Relaxed surfaces of Pt2B (Pnnm)

Miller indices refer to the conventional cell with roughly a = 4.3 Å, b = 5.6 Å, c = 3.3 Å. A slab's termination, or an adsorbate's site, needn't be the most stable one. Unless it was free, the lattice is the bulk crystal's, which may come from another functional.

A (110) slab (10 B and 20 Pt atoms), relaxed in r2SCAN:
30
Lattice="3.2821 0 0 0 7.0554 0 0 0 30.5751" pbc="T T F"
Pt 0 6.301 7.298
Pt 1.641 1.329 8.15
B 0 2.653 8.545
B 1.641 6.178 8.571
Pt 1.641 3.992 8.659
Pt 0 5.923 9.982
Pt 0 1.687 10.493
Pt 1.641 3.778 11.579
B 1.641 1.626 11.891
B 0 5.138 11.96
Pt 1.641 6.523 12.201
Pt 0 1.495 13.292
Pt 0 4.237 13.895
Pt 1.641 6.306 15.006
B 0 0.623 15.288
B 1.641 4.15 15.288
Pt 1.641 1.995 15.569
Pt 0 4.064 16.68
Pt 0 6.806 17.283
Pt 1.641 1.778 18.374
B 0 3.163 18.616
B 1.641 6.675 18.684
Pt 1.641 4.523 18.996
Pt 0 6.614 20.082
Pt 0 2.378 20.593
Pt 1.641 4.309 21.916
B 1.641 2.123 22.004
B 0 5.648 22.03
Pt 1.641 6.972 22.425
Pt 0 2 23.277

A (120) slab (20 B and 40 Pt atoms), relaxed in r2SCAN:
60
Lattice="6.5643 0 0 0 10.1956 0 0 0 25.957" pbc="T T F"
B 1.641 0.127 7.824
Pt 1.641 8.299 8.069
Pt 4.923 8.269 8.084
Pt 3.296 3.177 8.305
Pt 6.55 3.177 8.305
B 3.292 6.984 8.304
B 6.554 6.984 8.304
Pt 3.475 0.428 8.413
Pt 6.371 0.428 8.413
Pt 1.641 5.606 8.485
Pt 4.923 5.593 8.455
B 1.641 3.69 9.482
B 4.923 3.736 9.509
Pt 1.641 1.743 10.445
Pt 4.923 1.765 10.432
B 0.014 0.34 10.535
B 3.268 0.34 10.535
Pt 0 6.888 10.504
Pt 3.282 6.888 10.504
Pt 4.923 9.197 10.796
Pt 0.006 4.135 10.871
Pt 3.276 4.135 10.871
Pt 1.641 9.175 10.867
B 1.641 7.22 11.85
B 4.923 7.265 11.849
Pt 3.284 0.284 12.751
Pt 6.562 0.284 12.751
Pt 1.641 5.355 12.901
Pt 4.923 5.372 12.891
B 0 3.973 12.979
B 3.282 3.973 12.979
Pt 1.641 2.574 13.066
Pt 4.923 2.592 13.056
Pt 0.002 7.662 13.206
Pt 3.28 7.662 13.206
B 1.641 0.681 14.108
B 4.923 0.727 14.107
Pt 3.288 3.812 15.086
Pt 6.558 3.812 15.086
Pt 4.923 8.967 15.09
Pt 1.641 8.945 15.161
B 3.296 7.607 15.422
B 6.551 7.607 15.422
Pt 0 1.058 15.453
Pt 3.282 1.058 15.453
Pt 1.641 6.181 15.525
Pt 4.923 6.203 15.512
B 1.641 4.21 16.448
B 4.923 4.256 16.475
Pt 4.923 2.34 17.472
Pt 1.641 2.353 17.502
Pt 0.193 7.518 17.544
Pt 3.089 7.518 17.544
B 0.01 0.962 17.653
B 3.272 0.962 17.653
Pt 0.014 4.769 17.652
Pt 3.268 4.769 17.652
Pt 4.923 9.843 17.888
Pt 1.641 9.873 17.873
B 4.923 7.819 18.133

A (111) slab (20 B and 40 Pt atoms), relaxed in r2SCAN:
60
Lattice="5.3694 0 0 -1.3568 12.4046 0 0 0 26.0139" pbc="T T F"
Pt 4.57 3.714 7.999
Pt -0.059 6.472 8.018
B 4.369 8.358 8.191
Pt 0.842 9.232 8.181
Pt 3.634 0.599 8.274
Pt 3.537 10.404 8.309
B 2.881 2.669 8.443
B -1.158 12.318 8.361
Pt 0.94 1.794 8.516
Pt 1.905 4.578 8.544
Pt 2.629 7.29 8.462
B 1.631 11.052 8.913
B -0.046 4.956 9.482
Pt 0.086 11.876 10.119
Pt 4.389 8.685 10.368
B 2.525 7.691 10.535
Pt 2.565 2.628 10.59
Pt 3.562 5.624 10.573
Pt 1.787 9.781 10.719
B 0.801 1.488 10.834
Pt 0.836 6.45 10.851
Pt 4.311 0.529 10.954
Pt -0.095 3.471 11.021
B -0.075 10.233 11.643
B 3.395 4.029 11.983
Pt 2.491 7.691 12.677
Pt 3.5 10.774 12.656
B 4.041 0.381 13.007
Pt 0.546 1.509 13.008
Pt 1.547 4.592 12.955
B 0.678 6.584 13.007
Pt 0.811 11.659 13.005
Pt -0.19 8.576 13.059
Pt 4.235 5.477 13.337
Pt 3.226 2.393 13.358
B 3.331 9.139 14.031
B 1.431 2.934 14.371
Pt 1.451 9.696 14.992
Pt 3.772 0.234 15.06
Pt 0.521 6.718 15.162
B 0.556 11.679 15.18
Pt 4.939 3.386 15.295
Pt 3.164 7.544 15.44
Pt 4.161 10.54 15.423
B 4.201 5.477 15.479
Pt 2.337 4.483 15.646
Pt 1.27 1.292 15.894
B 1.402 8.211 16.532
B 5.095 2.116 17.101
Pt -0.548 8.59 17.47
Pt 0.417 11.374 17.497
Pt 4.097 5.877 17.552
B 3.845 10.499 17.571
Pt 4.449 0.164 17.74
B 2.515 0.85 17.653
Pt 3.189 2.763 17.705
Pt 0.515 3.935 17.833
B 2.357 4.81 17.822
Pt 1.415 6.695 17.996
Pt 2.156 9.454 18.015
